Relaxed structures from a DFT study of the Ni vacancy at the antiphase boundary on (112) in NiAl (Pm-3m)

They can include metastable forms and reference structures, such as a clean host or a free molecule. Learned potentials proposed many of the starting structures, and made any amorphous part.

A guest at one site (Al84Ni83), relaxed in r2SCAN:
167
Lattice="8.1003 0 0 0 9.9208 0 -2.0251 -2.4997 24.6949" pbc="T T T"
Al 6.075 0.849 0.513
Al 2.025 0.85 0.511
Ni 2.025 3.333 0.518
Ni 6.074 3.329 0.514
Al 2.026 5.81 0.509
Al 6.075 5.809 0.51
Ni 2.024 8.29 0.512
Ni 6.076 8.29 0.514
Ni 0.001 1.682 1.685
Ni 4.05 1.678 1.684
Al -0.001 4.161 1.679
Al 4.051 4.158 1.684
Ni 0 6.639 1.675
Ni 4.051 6.64 1.682
Al 0 9.122 1.683
Al 4.05 9.12 1.684
Ni 2.024 0.032 2.856
Ni 6.077 0.032 2.857
Al 2.027 2.512 2.855
Al 6.074 2.512 2.855
Ni 2.026 4.992 2.852
Ni 6.075 4.992 2.853
Al 2.024 7.474 2.85
Al 6.077 7.474 2.851
Al 0 0.869 4.029
Al 4.05 0.864 4.028
Ni 0 3.344 4.014
Ni 4.05 3.342 4.03
Al 0 5.832 4.015
Al 4.051 5.824 4.027
Ni 0.001 8.314 4.03
Ni 4.05 8.296 4.024
Ni 2.029 1.706 5.201
Ni 6.072 1.704 5.2
Al 2.026 4.183 5.198
Al 6.075 4.183 5.198
Ni 2.022 6.667 5.185
Ni 6.079 6.668 5.188
Al 2.026 9.146 5.197
Al 6.075 9.146 5.198
Ni 0.001 5.038 6.343
Ni 0.001 0.069 6.383
Ni 4.05 0.059 6.372
Al 0 2.54 6.359
Al 4.051 2.532 6.387
Ni 4.051 5.018 6.371
Al 0.001 7.502 6.381
Al 4.05 7.493 6.377
Al 2.035 0.898 7.541
Al 6.066 0.897 7.541
Ni 2.02 3.367 7.544
Ni 6.081 3.366 7.545
Al 2.025 5.864 7.519
Al 6.075 5.863 7.52
Ni 2.028 8.344 7.531
Ni 6.074 8.343 7.53
Al 0 -0.793 8.731
Al 4.05 -0.795 8.717
Ni 0 1.699 8.71
Al 4.05 4.146 8.717
Al 0 4.185 8.651
Ni 4.05 1.7 8.776
Ni 4.05 6.642 8.759
Ni 0 6.658 8.764
Ni 1.993 0.178 9.842
Ni 6.105 0.176 9.842
Ni 2.028 5.103 9.794
Ni 6.071 5.102 9.795
Al 1.966 2.674 9.918
Al 6.136 2.673 9.918
Al 2.027 7.61 9.865
Al 6.075 7.609 9.865
Al 4.049 0.604 10.983
Al -0.001 0.754 11.023
Al 0 5.486 10.994
Al 4.049 5.595 10.995
Ni 4.051 8.039 11.139
Ni 0 8.068 11.122
Ni 4.052 3.086 11.158
Ni 1.967 4.199 12.221
Ni 6.135 4.198 12.223
Ni 2.032 -0.752 12.262
Ni 6.07 -0.752 12.263
Al 2.101 1.71 12.4
Al 5.998 1.71 12.4
Al 1.994 6.686 12.363
Al 6.106 6.686 12.363
Ni -0.001 2.407 13.371
Al 0 -0.094 13.512
Al 4.05 -0.147 13.53
Al 4.05 4.802 13.505
Ni 4.05 7.293 13.539
Ni 4.05 2.383 13.619
Al 0 4.877 13.551
Ni 0 7.404 13.561
Al 1.997 3.274 14.641
Al 6.103 3.274 14.642
Ni 2.031 5.743 14.638
Ni 6.068 5.744 14.639
Ni 2.028 0.773 14.655
Ni 6.072 0.772 14.654
Al 2.032 8.23 14.661
Al 6.068 8.23 14.661
Ni 0 -0.862 15.842
Al 0 1.62 15.792
Ni 4.05 4.052 15.842
Al 4.05 6.541 15.844
Al 0 6.57 15.841
Ni 4.05 -0.912 15.867
Al 4.05 1.578 15.863
Ni 0 4.089 15.864
Al 2.024 -0.046 17.009
Al 6.075 -0.046 17.009
Ni 2.015 2.428 16.994
Ni 6.085 2.429 16.995
Al 2.026 4.914 17.002
Al 6.073 4.914 17.002
Ni 2.029 7.393 17.012
Ni 6.071 7.393 17.011
Al -0.001 -1.686 18.178
Al 4.05 -1.701 18.192
Ni -0.001 0.793 18.16
Ni 4.05 0.782 18.191
Al 0 3.272 18.182
Al 4.05 3.26 18.18
Ni 4.05 5.732 18.179
Ni 0 5.761 18.182
Al 2.022 1.626 19.347
Al 6.078 1.626 19.347
Ni 2.026 -0.853 19.358
Ni 6.073 -0.853 19.358
Ni 2.027 4.108 19.355
Ni 6.073 4.108 19.355
Al 2.027 6.584 19.352
Al 6.073 6.584 19.351
Al -0.001 -0.019 20.517
Al 4.05 -0.024 20.528
Ni 0 2.462 20.519
Ni 4.05 2.454 20.521
Al 0 4.939 20.523
Al 4.049 4.935 20.525
Ni 0 7.417 20.514
Ni 4.05 7.415 20.528
Al 2.024 -1.67 21.696
Al 6.076 -1.67 21.696
Ni 2.023 0.809 21.691
Ni 6.076 0.811 21.694
Al 2.024 3.29 21.694
Al 6.076 3.29 21.693
Ni 2.026 5.772 21.696
Ni 6.073 5.771 21.693
Ni 0 -0.838 22.859
Ni 4.05 -0.838 22.866
Al 0.001 1.643 22.864
Al 4.049 1.641 22.865
Ni 0 4.124 22.863
Ni 4.05 4.12 22.862
Al -0.001 6.604 22.863
Al 4.051 6.602 22.868
Al 2.023 -0.005 24.037
Al 6.077 -0.004 24.036
Ni 2.025 2.475 24.037
Ni 6.075 2.475 24.033
Al 2.025 4.956 24.036
Al 6.075 4.957 24.033
Ni 2.025 7.436 24.037
Ni 6.076 7.438 24.038

A guest at one site (Al84Ni83), relaxed in r2SCAN:
167
Lattice="8.1003 0 0 0 9.9208 0 -2.0251 -2.4997 24.6949" pbc="T T T"
Al 2.025 0.839 0.512
Al 6.076 0.839 0.514
Ni 2.025 3.317 0.516
Ni 6.075 3.322 0.518
Al 2.025 5.798 0.513
Al 6.075 5.799 0.512
Ni 2.025 8.279 0.515
Ni 6.075 8.28 0.514
Ni 0.002 1.666 1.685
Ni 4.049 1.667 1.685
Al 0.001 4.147 1.684
Al 4.049 4.148 1.684
Ni 0.001 6.626 1.681
Ni 4.049 6.626 1.68
Al -0.001 9.108 1.682
Al 4.051 9.108 1.682
Ni 2.025 0.016 2.854
Ni 6.075 0.015 2.862
Al 2.025 2.494 2.861
Al 6.076 2.495 2.855
Ni 2.026 4.982 2.865
Ni 6.075 4.979 2.858
Al 2.025 7.457 2.852
Al 6.075 7.457 2.85
Al 0.002 0.844 4.031
Al 4.048 0.844 4.031
Ni 0.002 3.321 4.019
Ni 4.049 3.32 4.017
Al 0.001 5.804 4.026
Al 4.05 5.804 4.026
Ni -0.001 8.283 4.018
Ni 4.052 8.284 4.018
Ni 2.025 1.671 5.219
Ni 6.076 1.676 5.196
Al 2.026 4.157 5.198
Al 6.075 4.156 5.192
Ni 2.026 6.649 5.198
Ni 6.076 6.638 5.187
Al 2.025 9.123 5.188
Al 6.076 9.124 5.196
Ni 0.018 0.037 6.385
Ni 4.033 0.037 6.385
Al 0 2.504 6.368
Al 4.051 2.505 6.368
Ni -0.009 4.985 6.369
Ni 4.059 4.986 6.369
Al -0.005 7.46 6.364
Al 4.056 7.46 6.364
Al 6.075 0.851 7.54
Ni 2.026 3.317 7.522
Ni 6.076 3.332 7.532
Al 2.025 5.81 7.526
Al 6.075 5.827 7.537
Ni 2.026 8.275 7.494
Ni 6.076 8.295 7.505
Al 2.025 0.826 7.621
Al -0.011 -0.818 8.694
Al 4.062 -0.817 8.694
Ni -0.03 1.689 8.726
Ni 4.079 1.689 8.726
Al 0.002 4.15 8.71
Al 4.049 4.151 8.71
Ni 0.023 6.648 8.749
Ni 4.026 6.649 8.75
Al 2.026 2.593 9.838
Ni 2.025 5.072 9.81
Ni 6.074 5.07 9.826
Al 6.076 7.556 9.841
Ni 6.075 0.118 9.89
Al 6.075 2.623 9.871
Al 2.025 7.687 9.865
Al 0.154 0.625 10.924
Al 3.896 0.627 10.925
Al 0.01 5.61 10.997
Al 4.039 5.612 10.997
Ni 0.036 3.084 11.118
Ni 4.015 3.088 11.119
Ni -0.023 8.094 11.109
Ni 4.074 8.096 11.11
Ni 2.025 -0.637 12.171
Ni 6.077 -0.738 12.305
Al 6.076 1.713 12.339
Ni 6.077 4.222 12.254
Ni 2.024 4.336 12.262
Al 2.025 1.841 12.409
Al 6.075 6.711 12.371
Al 2.024 6.793 12.358
Al 0.011 -0.086 13.496
Al 4.039 -0.087 13.495
Al -0.006 4.867 13.535
Al 4.055 4.865 13.534
Ni 4.055 7.376 13.549
Ni -0.023 2.433 13.575
Ni 4.073 2.43 13.575
Ni -0.006 7.378 13.55
Ni 2.025 0.821 14.644
Ni 6.075 0.8 14.633
Ni 2.025 5.798 14.625
Ni 6.075 5.76 14.649
Al 2.025 3.319 14.672
Al 6.075 3.294 14.669
Al 2.025 8.277 14.655
Al 6.075 8.257 14.664
Ni 0 -0.857 15.843
Ni 4.049 -0.859 15.843
Al 0 1.62 15.847
Al 4.05 1.619 15.847
Al 0 6.584 15.843
Al 4.049 6.583 15.842
Ni -0.005 4.099 15.864
Ni 4.055 4.099 15.864
Al 2.025 -0.022 17.006
Al 6.075 -0.028 17.006
Ni 6.075 2.44 17.018
Ni 2.025 2.457 17.017
Al 2.025 4.941 17.003
Al 6.075 4.934 17.012
Ni 2.025 7.411 17.004
Ni 6.075 7.412 17.009
Al 0.001 -1.676 18.182
Al 4.049 -1.676 18.182
Ni -0.002 0.802 18.181
Ni 4.051 0.803 18.181
Al -0.002 3.282 18.19
Al 4.051 3.283 18.19
Ni -0.002 5.76 18.178
Ni 4.051 5.76 18.178
Al 2.024 6.599 19.35
Ni 2.025 -0.837 19.358
Ni 6.075 -0.839 19.359
Al 2.025 1.637 19.356
Al 6.075 1.636 19.358
Ni 2.024 4.12 19.358
Ni 6.075 4.123 19.363
Al 6.075 6.599 19.352
Al 0 -0.014 20.526
Al 4.049 -0.013 20.526
Ni -0.001 2.468 20.527
Ni 4.051 2.468 20.527
Al 0 4.948 20.526
Al 4.049 4.949 20.526
Ni 0 7.427 20.524
Ni 4.05 7.426 20.521
Al 2.025 -1.665 21.695
Al 6.075 -1.665 21.696
Ni 2.025 0.815 21.7
Ni 6.075 0.815 21.698
Al 2.025 3.296 21.697
Al 6.075 3.296 21.698
Ni 2.025 5.776 21.695
Ni 6.075 5.779 21.698
Ni 0.001 -0.84 22.865
Ni 4.05 -0.839 22.866
Al 0 1.641 22.869
Al 4.05 1.641 22.869
Ni 0.001 4.121 22.865
Ni 4.05 4.122 22.864
Al 0.001 6.602 22.867
Al 4.049 6.603 22.867
Al 2.026 -0.01 24.039
Al 6.075 -0.01 24.039
Ni 2.024 2.468 24.036
Ni 6.076 2.469 24.036
Al 2.025 4.952 24.036
Al 6.075 4.951 24.037
Ni 2.025 7.434 24.038
Ni 6.075 7.432 24.035

A guest at one site (Al84Ni83), relaxed in r2SCAN:
167
Lattice="8.1003 0 0 0 9.9208 0 -2.0251 -2.4997 24.6949" pbc="T T T"
Al 2.026 0.831 0.512
Al 6.074 0.831 0.512
Ni 2.024 3.311 0.514
Ni 6.077 3.311 0.515
Al 2.023 5.792 0.51
Al 6.078 5.792 0.511
Ni 2.024 8.27 0.511
Ni 6.076 8.27 0.512
Ni 0 1.653 1.678
Ni 4.05 1.65 1.689
Al 0 4.135 1.683
Al 4.05 4.132 1.682
Ni 0.001 6.622 1.69
Ni 4.05 6.611 1.68
Al 0 9.096 1.68
Al 4.05 9.093 1.679
Ni 2.023 4.959 2.847
Ni 6.078 4.959 2.848
Ni 2.029 -0.001 2.853
Ni 6.072 -0.002 2.853
Al 2.024 2.475 2.855
Al 6.077 2.475 2.856
Al 2.025 7.437 2.851
Al 6.076 7.436 2.852
Al 0 0.826 4.01
Al 4.051 0.82 4.032
Ni 0.001 3.295 4.025
Ni 4.051 3.291 4.013
Al 0.001 5.781 4.025
Al 4.05 5.776 4.022
Ni 0.001 8.272 4.024
Ni 4.051 8.253 4.009
Ni 2.012 1.644 5.214
Ni 6.09 1.644 5.215
Al 2.026 4.128 5.177
Al 6.075 4.128 5.177
Ni 2.034 6.604 5.195
Ni 6.067 6.603 5.194
Al 2.039 9.085 5.183
Al 6.062 9.085 5.183
Ni 0.001 -0.034 6.311
Ni 4.051 0 6.381
Al 0.001 2.45 6.405
Al 4.051 2.456 6.36
Ni 0.001 4.935 6.365
Ni 4.051 4.934 6.376
Al 0 7.414 6.357
Al 4.05 7.429 6.368
Ni 2.048 3.319 7.493
Ni 6.053 3.319 7.494
Al 2.025 5.784 7.528
Al 6.076 5.784 7.528
Ni 2.011 8.278 7.506
Ni 6.089 8.277 7.506
Al 1.982 0.829 7.558
Al 6.12 0.828 7.557
Al 4.051 -0.879 8.695
Al 0 -0.831 8.687
Ni 4.05 1.611 8.728
Al 0.001 4.047 8.698
Al 4.05 4.083 8.713
Ni 0.001 6.583 8.713
Ni 4.051 6.571 8.729
Ni 2.044 -0.036 9.844
Ni 6.058 -0.036 9.843
Al 1.978 2.481 9.802
Al 6.123 2.48 9.801
Ni 2.01 4.928 9.813
Ni 6.092 4.926 9.811
Al 2.019 7.455 9.825
Al 6.082 7.454 9.824
Al 0 0.748 10.877
Al 4.051 0.674 11.004
Al 4.051 5.617 10.986
Al 0 5.667 10.981
Ni 4.05 3.13 11.069
Ni -0.001 3.194 11.128
Ni 4.05 8.11 11.069
Ni 0 8.16 11.076
Ni 2.045 -0.636 12.295
Ni 6.055 -0.634 12.295
Ni 2.048 4.343 12.286
Ni 6.051 4.346 12.285
Al 2.005 1.847 12.372
Al 6.095 1.848 12.372
Al 2.037 6.806 12.393
Al 6.063 6.808 12.393
Al 0 -0.04 13.493
Ni 4.049 2.465 13.544
Al -0.001 4.908 13.527
Ni 0 7.428 13.545
Al 4.05 -0.043 13.554
Ni 0 2.465 13.588
Al 4.05 4.921 13.553
Ni 4.05 7.435 13.573
Ni 2.018 0.863 14.639
Ni 6.082 0.864 14.639
Ni 2.022 5.827 14.648
Ni 6.077 5.828 14.647
Al 2.028 3.354 14.675
Al 6.071 3.354 14.674
Al 2.02 8.316 14.677
Al 6.079 8.317 14.678
Al 4.05 1.661 15.846
Al -0.001 6.625 15.845
Ni 0 -0.816 15.856
Ni 4.05 -0.82 15.875
Al 0 1.66 15.857
Ni 0 4.143 15.867
Ni 4.049 4.132 15.878
Al 4.05 6.621 15.855
Al 2.023 0.012 17.013
Al 6.077 0.011 17.013
Ni 2.027 2.484 17.016
Ni 6.072 2.484 17.017
Al 2.025 4.971 17.015
Al 6.075 4.971 17.014
Ni 2.024 7.444 17.015
Ni 6.076 7.444 17.015
Al 4.05 -1.65 18.195
Al -0.001 -1.647 18.188
Ni 0 0.834 18.189
Ni 4.05 0.83 18.186
Al 0 3.312 18.193
Al 4.049 3.309 18.197
Ni -0.001 5.79 18.183
Ni 4.05 5.79 18.19
Ni 2.023 -0.819 19.361
Ni 6.076 -0.817 19.365
Al 2.025 1.659 19.359
Al 6.075 1.659 19.358
Ni 2.025 4.145 19.365
Ni 6.075 4.144 19.364
Al 2.024 6.62 19.358
Al 6.076 6.62 19.358
Al 0.001 0.003 20.529
Al 4.049 0.002 20.529
Ni 0 2.484 20.529
Ni 4.05 2.481 20.529
Al 0 4.965 20.528
Al 4.05 4.963 20.531
Ni 0 7.444 20.526
Ni 4.05 7.443 20.529
Al 2.024 -1.655 21.699
Al 6.076 -1.656 21.699
Ni 2.025 0.825 21.703
Ni 6.075 0.823 21.7
Al 2.025 3.305 21.699
Al 6.075 3.304 21.699
Ni 2.024 5.787 21.7
Ni 6.076 5.786 21.701
Ni 0.001 -0.832 22.867
Ni 4.05 -0.834 22.865
Al 0 1.646 22.87
Al 4.049 1.645 22.87
Ni -0.001 4.124 22.863
Ni 4.051 4.124 22.865
Al 0 6.607 22.869
Al 4.05 6.606 22.87
Al 2.026 -0.012 24.041
Al 6.075 -0.012 24.037
Ni 2.025 2.47 24.039
Ni 6.075 2.466 24.034
Al 2.025 4.948 24.037
Al 6.076 4.948 24.038
Ni 2.025 7.428 24.038
Ni 6.075 7.429 24.038

A guest at one site (Al84Ni83), relaxed in r2SCAN:
167
Lattice="8.1003 0 0 0 9.9208 0 -2.0251 -2.4997 24.6949" pbc="T T T"
Al 6.075 0.832 0.498
Al 2.025 0.884 0.508
Ni 6.075 3.316 0.512
Al 2.026 5.747 0.509
Al 6.075 5.8 0.519
Ni 2.025 8.276 0.512
Ni 6.075 8.277 0.513
Al 0.04 4.119 1.649
Al 4.011 4.119 1.649
Ni -0.024 1.635 1.69
Ni 4.076 1.635 1.69
Ni 0.018 6.594 1.67
Ni 4.034 6.596 1.671
Al 0.003 9.086 1.676
Al 4.048 9.086 1.675
Ni 2.025 0.026 2.836
Ni 6.075 0.017 2.835
Al 2.026 2.503 2.79
Ni 6.075 4.955 2.833
Al 6.076 7.437 2.84
Al 2.025 7.457 2.845
Al 6.076 2.491 2.851
Ni 2.025 4.987 2.879
Al 0.001 0.827 4.022
Al 4.05 0.827 4.022
Ni 0.016 3.305 3.985
Ni 4.034 3.305 3.985
Al -0.01 5.79 4.015
Al 4.061 5.79 4.015
Ni -0.008 8.267 4.006
Ni 4.058 8.267 4.006
Ni 2.026 1.663 5.172
Ni 6.076 1.661 5.187
Al 2.026 4.136 5.186
Al 6.076 4.137 5.17
Ni 2.026 6.609 5.176
Ni 6.076 6.621 5.19
Al 2.025 9.101 5.173
Al 6.076 9.102 5.18
Ni 0.003 0.01 6.36
Ni 4.048 0.01 6.359
Al 0.002 2.487 6.352
Al 4.049 2.487 6.352
Ni -0.002 4.97 6.352
Ni 4.054 4.971 6.353
Al 0.001 7.445 6.357
Al 4.05 7.445 6.357
Al 2.025 0.84 7.518
Al 6.075 0.841 7.521
Ni 2.025 3.322 7.507
Ni 6.076 3.324 7.498
Al 2.025 5.798 7.521
Al 6.076 5.8 7.523
Ni 2.025 8.277 7.498
Ni 6.076 8.284 7.507
Al 0.002 -0.847 8.7
Al 4.049 -0.847 8.699
Ni 0.002 1.645 8.727
Ni 4.048 1.645 8.728
Al 0 4.114 8.697
Al 4.051 4.114 8.697
Ni 0.001 6.608 8.731
Ni 4.049 6.607 8.73
Ni 2.025 0.045 9.814
Ni 6.076 0.039 9.809
Al 2.025 2.556 9.838
Al 6.075 2.553 9.834
Ni 2.025 5.002 9.812
Ni 6.076 5 9.811
Al 2.025 7.516 9.837
Al 6.076 7.514 9.838
Al -0.002 0.669 10.988
Al 4.052 0.667 10.987
Al -0.001 5.629 10.988
Al 4.051 5.627 10.987
Ni -0.001 3.137 11.104
Ni 4.051 3.135 11.107
Ni 0 8.099 11.108
Ni 4.05 8.097 11.107
Ni 2.026 -0.653 12.271
Ni 6.074 -0.649 12.271
Ni 2.025 4.308 12.271
Ni 6.075 4.311 12.269
Al 2.026 1.816 12.387
Al 6.074 1.82 12.387
Al 2.025 6.777 12.387
Al 6.075 6.78 12.388
Al 0 -0.073 13.538
Al 4.049 -0.071 13.539
Al -0.001 4.887 13.537
Al 4.05 4.889 13.538
Ni 0 2.439 13.564
Ni 4.049 2.441 13.568
Ni 0 7.401 13.567
Ni 4.05 7.403 13.566
Ni 2.025 0.839 14.649
Ni 6.075 0.839 14.647
Ni 2.024 5.796 14.646
Ni 6.076 5.797 14.646
Al 2.025 3.329 14.677
Al 6.075 3.329 14.677
Al 2.025 8.29 14.677
Al 6.075 8.29 14.677
Ni 0 -0.843 15.871
Ni 4.05 -0.843 15.871
Al -0.001 1.639 15.854
Al 4.05 1.64 15.857
Ni -0.001 4.115 15.868
Ni 4.05 4.119 15.871
Al 0 6.599 15.855
Al 4.05 6.601 15.854
Al 2.026 -0.006 17.018
Al 6.074 -0.006 17.018
Ni 2.023 2.468 17.022
Ni 6.077 2.468 17.022
Al 2.023 4.955 17.016
Al 6.077 4.955 17.016
Ni 2.024 7.426 17.019
Ni 6.076 7.427 17.02
Al 0 -1.66 18.197
Al 4.05 -1.661 18.196
Ni 0 0.818 18.189
Ni 4.049 0.818 18.199
Al -0.001 3.299 18.2
Al 4.05 3.298 18.196
Ni 0 5.785 18.2
Ni 4.05 5.778 18.19
Ni 2.028 -0.823 19.37
Ni 6.072 -0.824 19.369
Al 6.077 1.65 19.368
Al 2.023 1.65 19.368
Ni 2.022 4.136 19.362
Ni 6.077 4.137 19.363
Al 2.025 6.612 19.364
Al 6.075 6.612 19.364
Al 0 0.002 20.526
Al 4.05 0.001 20.542
Ni 0 2.474 20.544
Ni 4.05 2.476 20.527
Al 0 4.957 20.54
Al 4.05 4.957 20.532
Ni 0 7.449 20.541
Ni 4.05 7.437 20.526
Al 2.036 -1.659 21.702
Al 6.065 -1.659 21.702
Ni 2.009 0.823 21.724
Ni 6.091 0.822 21.724
Al 2.025 3.305 21.694
Al 6.075 3.304 21.694
Ni 2.033 5.782 21.705
Ni 6.067 5.781 21.705
Ni 0 -0.859 22.834
Ni 4.051 -0.825 22.88
Al 0 1.627 22.923
Al 4.05 1.638 22.864
Ni 0 4.104 22.878
Ni 4.051 4.113 22.878
Al 0 6.592 22.871
Al 4.05 6.613 22.876
Ni 2.05 2.494 24.022
Ni 6.05 2.494 24.023
Al 2.023 4.964 24.039
Al 6.077 4.964 24.039
Ni 2.008 7.455 24.044
Ni 6.091 7.454 24.043
Al 1.987 0.011 24.063
Al 6.114 0.01 24.063

A guest at one site (Al84Ni83), relaxed in r2SCAN:
167
Lattice="8.1003 0 0 0 9.9208 0 -2.0251 -2.4997 24.6949" pbc="T T T"
Al 2.027 0.822 0.506
Al 6.073 0.822 0.506
Ni 2 3.293 0.526
Ni 6.101 3.292 0.525
Al 2.064 5.776 0.481
Al 6.036 5.776 0.481
Ni 2.042 8.252 0.505
Ni 6.059 8.254 0.506
Al 4.05 4.159 1.621
Ni 0 1.672 1.664
Ni 4.05 1.68 1.663
Al 0 4.147 1.682
Ni 0 6.609 1.662
Ni 4.05 6.643 1.707
Al 0 9.093 1.67
Al 4.05 9.113 1.676
Ni 2.017 0.006 2.843
Ni 6.083 0.006 2.843
Ni 2.041 4.964 2.824
Ni 6.059 4.965 2.824
Al 2.015 7.445 2.844
Al 6.086 7.445 2.844
Al 2.026 2.481 2.852
Al 6.075 2.481 2.851
Al 0 0.83 4.016
Al 4.05 0.83 4.008
Ni 0 3.307 4.012
Ni 4.051 3.31 3.994
Al 0 5.787 4.005
Al 4.051 5.786 4.021
Ni 0 8.266 4.014
Ni 4.051 8.255 4
Ni 2.028 1.661 5.191
Ni 6.074 1.66 5.19
Al 2.027 4.142 5.174
Al 6.074 4.142 5.174
Ni 2.023 6.62 5.183
Ni 6.079 6.62 5.184
Al 2.026 9.102 5.178
Al 6.075 9.102 5.178
Ni 4.05 0.006 6.345
Ni 0.001 4.973 6.347
Ni 0.001 0.012 6.357
Al 0 2.486 6.36
Al 4.051 2.486 6.356
Ni 4.051 4.973 6.357
Al 0.001 7.446 6.36
Al 4.05 7.445 6.358
Al 2.028 0.84 7.524
Al 6.073 0.84 7.523
Ni 2.027 3.324 7.506
Ni 6.074 3.324 7.505
Al 2.024 5.801 7.52
Al 6.077 5.801 7.521
Ni 2.026 8.286 7.507
Ni 6.075 8.285 7.507
Al 0.001 -0.847 8.7
Al 4.05 -0.846 8.698
Ni 0 1.643 8.729
Ni 4.051 1.647 8.732
Al 0 4.113 8.697
Al 4.051 4.113 8.7
Ni 0 6.605 8.729
Ni 4.05 6.605 8.728
Ni 2.026 0.041 9.815
Ni 6.075 0.04 9.814
Al 2.025 2.553 9.839
Al 6.076 2.553 9.838
Ni 2.025 4.999 9.809
Ni 6.075 4.999 9.812
Al 2.025 7.513 9.837
Al 6.076 7.513 9.837
Al 0 0.666 10.99
Al 4.051 0.667 10.989
Al 0.001 5.626 10.987
Al 4.049 5.627 10.988
Ni 0 3.135 11.104
Ni 4.051 3.137 11.107
Ni 0 8.095 11.105
Ni 4.05 8.096 11.103
Ni 2.025 -0.655 12.274
Ni 6.075 -0.654 12.272
Ni 2.024 4.304 12.27
Ni 6.076 4.306 12.273
Al 2.026 1.814 12.389
Al 6.074 1.816 12.39
Al 2.025 6.775 12.388
Al 6.076 6.775 12.387
Al 0 -0.072 13.54
Al 4.05 -0.072 13.54
Al -0.001 4.889 13.539
Al 4.05 4.888 13.538
Ni 0 2.442 13.565
Ni 4.05 2.443 13.568
Ni 0.001 7.401 13.563
Ni 4.049 7.4 13.562
Ni 2.025 0.836 14.649
Ni 6.075 0.837 14.648
Ni 2.025 5.794 14.645
Ni 6.075 5.799 14.648
Al 2.024 3.328 14.677
Al 6.075 3.328 14.68
Al 2.025 8.287 14.679
Al 6.075 8.289 14.677
Ni 0.001 -0.844 15.87
Ni 4.049 -0.844 15.869
Al -0.001 1.641 15.855
Al 4.051 1.64 15.856
Ni 0.002 4.118 15.871
Ni 4.048 4.118 15.871
Al 0.002 6.602 15.854
Al 4.047 6.602 15.853
Al 2.025 -0.004 17.019
Al 6.075 -0.005 17.016
Ni 2.024 2.469 17.02
Ni 6.074 2.469 17.03
Al 2.025 4.956 17.021
Al 6.075 4.955 17.017
Ni 2.025 7.435 17.032
Ni 6.075 7.429 17.02
Al 0 -1.66 18.199
Al 4.049 -1.66 18.199
Ni -0.004 0.821 18.193
Ni 4.053 0.822 18.193
Al 0.001 3.299 18.203
Al 4.048 3.299 18.203
Ni 0.001 5.781 18.187
Ni 4.047 5.781 18.185
Ni 2.025 -0.814 19.377
Ni 6.075 -0.825 19.363
Al 2.025 1.655 19.356
Al 6.075 1.655 19.372
Ni 2.025 4.132 19.383
Ni 6.075 4.135 19.365
Al 2.025 6.611 19.369
Al 6.075 6.611 19.361
Al -0.01 -0.003 20.533
Al 4.06 -0.004 20.533
Al 0 4.96 20.525
Al 4.049 4.96 20.525
Ni -0.008 7.435 20.534
Ni 4.058 7.436 20.534
Ni 0.016 2.477 20.553
Ni 4.034 2.477 20.553
Al 2.025 -1.672 21.7
Al 6.075 -1.651 21.706
Ni 2.025 0.799 21.67
Ni 6.075 0.832 21.714
Al 6.075 3.294 21.694
Ni 2.025 5.761 21.713
Ni 6.075 5.77 21.713
Al 2.025 3.282 21.756
Ni 0.016 -0.812 22.871
Ni 4.033 -0.811 22.872
Al 0.039 1.666 22.896
Al 4.011 1.666 22.896
Ni -0.026 4.149 22.851
Ni 4.076 4.149 22.851
Al 0.002 6.619 22.871
Al 4.048 6.619 22.871
Al 2.025 0.04 24.035
Al 6.075 -0.013 24.026
Ni 6.075 2.471 24.036
Al 2.026 4.902 24.036
Al 6.075 4.955 24.046
Ni 2.025 7.431 24.036
Ni 6.075 7.431 24.036
